Relaxed structures from a DFT study of AlH3(N(CH3)3) adsorbed on Al-terminated θ-CuAl2(001) precovered with 1.1 dmap per nm²

They can include metastable forms and reference structures, such as a clean host or a free molecule. Learned potentials proposed many of the starting structures, and made any amorphous part.

A slab (Al81C13Cu30H36N3O2), relaxed in rev-vdW-DF2 with the first 60 atoms held:
165
Lattice="13.5152 0 0 0 13.5152 0 0 0 32.5" pbc="T T F"
Al 2.275 0.068 6
Al 5.474 0.428 6
Al 13.447 2.275 6
Al 3.131 2.635 6
Al 7.681 2.771 6
Al 10.88 3.131 6
Al 5.338 4.978 6
Al 8.537 5.338 6
Al 13.087 5.474 6
Al 2.771 5.834 6
Al 10.744 7.681 6
Al 0.428 8.041 6
Al 4.978 8.177 6
Al 8.177 8.537 6
Al 2.635 10.384 6
Al 5.834 10.744 6
Al 10.384 10.88 6
Al 0.068 11.24 6
Al 8.041 13.087 6
Al 11.24 13.447 6
Cu 0 0 7.218
Cu 9.461 1.352 7.218
Cu 5.406 2.703 7.218
Cu 1.352 4.055 7.218
Cu 10.812 5.406 7.218
Cu 6.758 6.758 7.218
Cu 2.703 8.109 7.218
Cu 12.164 9.461 7.218
Cu 8.109 10.812 7.218
Cu 4.055 12.164 7.218
Al 3.987 0.924 8.435
Al 7.186 1.284 8.435
Al 11.736 1.419 8.435
Al 1.419 1.779 8.435
Al 9.393 3.627 8.435
Al 12.591 3.987 8.435
Al 3.627 4.122 8.435
Al 6.826 4.482 8.435
Al 1.284 6.33 8.435
Al 4.482 6.69 8.435
Al 9.033 6.826 8.435
Al 12.232 7.186 8.435
Al 6.69 9.033 8.435
Al 9.889 9.393 8.435
Al 0.924 9.529 8.435
Al 4.122 9.889 8.435
Al 12.096 11.736 8.435
Al 1.779 12.096 8.435
Al 6.33 12.232 8.435
Al 9.529 12.591 8.435
Cu 0 0 9.653
Cu 9.461 1.352 9.653
Cu 5.406 2.703 9.653
Cu 1.352 4.055 9.653
Cu 10.812 5.406 9.653
Cu 6.758 6.758 9.653
Cu 2.703 8.109 9.653
Cu 12.164 9.461 9.653
Cu 8.109 10.812 9.653
Cu 4.055 12.164 9.653
Al 13.113 5.534 10.748
Al 2.3 0.093 10.788
Al 5.479 0.427 10.803
Al 13.42 2.266 10.807
Al 3.13 2.625 10.799
Al 7.688 2.789 10.799
Al 10.884 3.106 10.811
Al 5.312 4.987 10.795
Al 8.519 5.334 10.808
Al 2.771 5.83 10.814
Al 10.741 7.67 10.817
Al 0.442 8.036 10.811
Al 4.958 8.2 10.798
Al 8.236 8.512 10.76
Al 2.695 10.362 10.839
Al 5.802 10.737 10.808
Al 10.396 10.922 10.773
Al 0.123 11.229 10.765
Al 8.014 13.12 10.786
Al 11.253 13.496 10.827
Cu 5.406 2.711 12.093
Cu 1.338 4.021 12.121
Cu 10.794 5.395 12.121
Cu 6.733 6.775 12.121
Cu 12.137 9.425 12.101
Cu 8.073 10.806 12.108
Cu 13.461 0.05 12.168
Cu 9.508 1.369 12.175
Cu 2.725 8.137 12.179
Cu 4.073 12.113 12.175
Al 12.544 3.89 12.862
Al 6.546 9.075 12.858
Al 1.591 1.706 13.024
Al 9.227 3.691 13.03
Al 4.425 6.541 13.028
Al 0.868 9.599 13.021
Al 12.031 11.686 13.002
Al 1.727 12.089 12.979
Al 6.396 12.407 13.024
Al 9.541 12.535 12.992
Al 4.076 0.902 13.148
Al 7.207 1.381 13.147
Al 3.603 4.067 13.13
Al 6.745 4.516 13.137
Al 1.249 6.305 13.086
Al 9.027 6.853 13.105
Al 12.281 7.141 13.083
Al 9.848 9.345 13.066
Al 11.573 0.983 13.537
Al 3.643 10.048 13.549
O 12.141 2.703 14.235
O 5.372 9.504 14.236
H 13.066 4.942 15.545
C 12.485 2.849 15.627
H 7.669 8.747 15.56
C 5.549 9.222 15.639
N 11.505 0.589 15.746
H 3.116 7.943 15.712
H 1.56 8.788 15.688
N 3.242 10.074 15.73
H 1.431 11.154 15.745
H 12.669 12.345 15.694
H 0.107 0.327 15.79
H 0.015 2.505 15.762
H 5.267 8.164 15.814
H 10.312 12.36 15.817
H 9.401 0.38 15.87
H 11.344 4.669 15.936
H 7.308 10.468 15.883
H 2.9 12.155 15.956
C 12.366 4.289 16.092
C 2.572 8.806 16.117
C 6.985 9.434 16.085
C 2.421 11.202 16.221
H 4.948 11.191 16.226
C 12.711 13.344 16.151
C 10.306 13.381 16.223
H 10.502 2.361 16.252
C 11.516 1.939 16.358
C 4.589 10.156 16.351
H 12.615 4.355 17.163
H 2.51 8.733 17.219
H 7.072 9.232 17.165
H 2.304 11.131 17.319
H 12.752 13.247 17.253
H 10.304 13.341 17.329
H 11.761 1.87 17.435
H 4.53 9.932 17.432
H 4.217 13.169 18.702
Al 3.181 12.382 19.643
H 1.655 12.896 19.675
H 3.403 10.791 19.789
H 4.329 1.41 20.813
H 5.858 13.045 20.863
H 2.686 1.238 21.487
N 3.846 12.988 21.506
C 3.736 0.946 21.611
H 5.328 11.484 21.551
C 5.261 12.574 21.655
H 3.09 11.25 22.438
H 1.974 12.643 22.422
H 4.101 1.293 22.593
C 3.02 12.34 22.551
H 5.652 12.877 22.642
H 3.369 12.632 23.557

A slab (Al81C13Cu30H36N3O2), relaxed in rev-vdW-DF2 with the first 60 atoms held:
165
Lattice="13.5152 0 0 0 13.5152 0 0 0 32.5" pbc="T T F"
Al 2.275 0.068 6
Al 5.474 0.428 6
Al 13.447 2.275 6
Al 3.131 2.635 6
Al 7.681 2.771 6
Al 10.88 3.131 6
Al 5.338 4.978 6
Al 8.537 5.338 6
Al 13.087 5.474 6
Al 2.771 5.834 6
Al 10.744 7.681 6
Al 0.428 8.041 6
Al 4.978 8.177 6
Al 8.177 8.537 6
Al 2.635 10.384 6
Al 5.834 10.744 6
Al 10.384 10.88 6
Al 0.068 11.24 6
Al 8.041 13.087 6
Al 11.24 13.447 6
Cu 0 0 7.218
Cu 9.461 1.352 7.218
Cu 5.406 2.703 7.218
Cu 1.352 4.055 7.218
Cu 10.812 5.406 7.218
Cu 6.758 6.758 7.218
Cu 2.703 8.109 7.218
Cu 12.164 9.461 7.218
Cu 8.109 10.812 7.218
Cu 4.055 12.164 7.218
Al 3.987 0.924 8.435
Al 7.186 1.284 8.435
Al 11.736 1.419 8.435
Al 1.419 1.779 8.435
Al 9.393 3.627 8.435
Al 12.591 3.987 8.435
Al 3.627 4.122 8.435
Al 6.826 4.482 8.435
Al 1.284 6.33 8.435
Al 4.482 6.69 8.435
Al 9.033 6.826 8.435
Al 12.232 7.186 8.435
Al 6.69 9.033 8.435
Al 9.889 9.393 8.435
Al 0.924 9.529 8.435
Al 4.122 9.889 8.435
Al 12.096 11.736 8.435
Al 1.779 12.096 8.435
Al 6.33 12.232 8.435
Al 9.529 12.591 8.435
Cu 0 0 9.653
Cu 9.461 1.352 9.653
Cu 5.406 2.703 9.653
Cu 1.352 4.055 9.653
Cu 10.812 5.406 9.653
Cu 6.758 6.758 9.653
Cu 2.703 8.109 9.653
Cu 12.164 9.461 9.653
Cu 8.109 10.812 9.653
Cu 4.055 12.164 9.653
Al 2.296 0.092 10.788
Al 5.478 0.423 10.807
Al 13.421 2.267 10.801
Al 3.128 2.625 10.8
Al 7.69 2.793 10.8
Al 10.886 3.108 10.812
Al 5.307 4.988 10.792
Al 8.525 5.333 10.804
Al 13.108 5.533 10.758
Al 2.767 5.833 10.817
Al 10.743 7.665 10.815
Al 0.441 8.034 10.812
Al 4.957 8.196 10.8
Al 8.238 8.508 10.759
Al 2.686 10.365 10.833
Al 5.802 10.733 10.806
Al 10.396 10.92 10.775
Al 0.116 11.23 10.768
Al 8.012 13.116 10.784
Al 11.249 13.492 10.824
Cu 5.408 2.709 12.094
Cu 1.339 4.03 12.122
Cu 10.803 5.389 12.119
Cu 6.733 6.768 12.119
Cu 12.136 9.43 12.1
Cu 8.077 10.796 12.106
Cu 13.457 0.053 12.165
Cu 9.504 1.367 12.17
Cu 2.727 8.14 12.181
Cu 4.069 12.119 12.174
Al 12.551 3.872 12.863
Al 6.551 9.063 12.852
Al 1.58 1.717 13.022
Al 9.229 3.686 13.029
Al 4.421 6.531 13.027
Al 0.87 9.598 13.026
Al 12.033 11.69 13.003
Al 1.72 12.091 12.978
Al 6.391 12.389 13.024
Al 9.536 12.531 12.988
Al 4.067 0.909 13.142
Al 7.204 1.359 13.132
Al 3.603 4.054 13.139
Al 6.753 4.514 13.131
Al 1.241 6.317 13.086
Al 9.026 6.836 13.103
Al 12.275 7.15 13.086
Al 9.849 9.327 13.059
Al 11.559 0.97 13.538
Al 3.658 10.048 13.534
O 12.136 2.687 14.232
O 5.381 9.491 14.231
H 7.701 8.784 15.544
C 12.379 2.873 15.641
H 12.888 4.984 15.565
C 5.581 9.251 15.637
N 11.46 0.586 15.727
H 1.587 8.861 15.736
N 3.278 10.129 15.74
H 12.689 12.388 15.711
H 0.071 0.406 15.767
H 13.426 2.574 15.849
H 11.156 4.654 15.838
H 3.135 7.998 15.764
H 5.306 8.198 15.847
H 7.337 10.511 15.812
H 1.47 11.213 15.81
H 10.342 12.308 15.806
H 9.365 0.288 15.852
H 2.946 12.217 15.879
C 12.176 4.314 16.073
C 7.022 9.484 16.056
C 12.697 13.398 16.146
H 10.382 2.328 16.174
C 2.603 8.875 16.155
H 5.003 11.237 16.176
C 2.485 11.279 16.223
C 10.292 13.329 16.206
C 11.403 1.941 16.332
C 4.633 10.21 16.334
H 7.127 9.323 17.14
H 12.343 4.402 17.158
H 12.745 13.326 17.247
H 2.548 8.822 17.259
H 2.439 11.27 17.329
H 10.289 13.295 17.312
H 11.603 1.891 17.418
H 4.59 10.012 17.422
H 12.707 1.681 19.666
H 12.563 12.475 19.953
Al 11.949 0.407 20.294
H 10.353 0.515 20.458
H 0.941 1.288 21.732
H 0.811 13.036 21.946
H 12.547 2.702 22.18
C 0.495 0.493 22.342
N 12.534 0.592 22.266
H 10.998 1.978 22.695
H 12.233 12.052 22.651
C 12.09 1.907 22.782
H 10.823 13.096 22.98
C 11.915 13.02 23.057
H 0.833 0.596 23.388
H 12.386 2.026 23.838
H 12.217 13.094 24.116
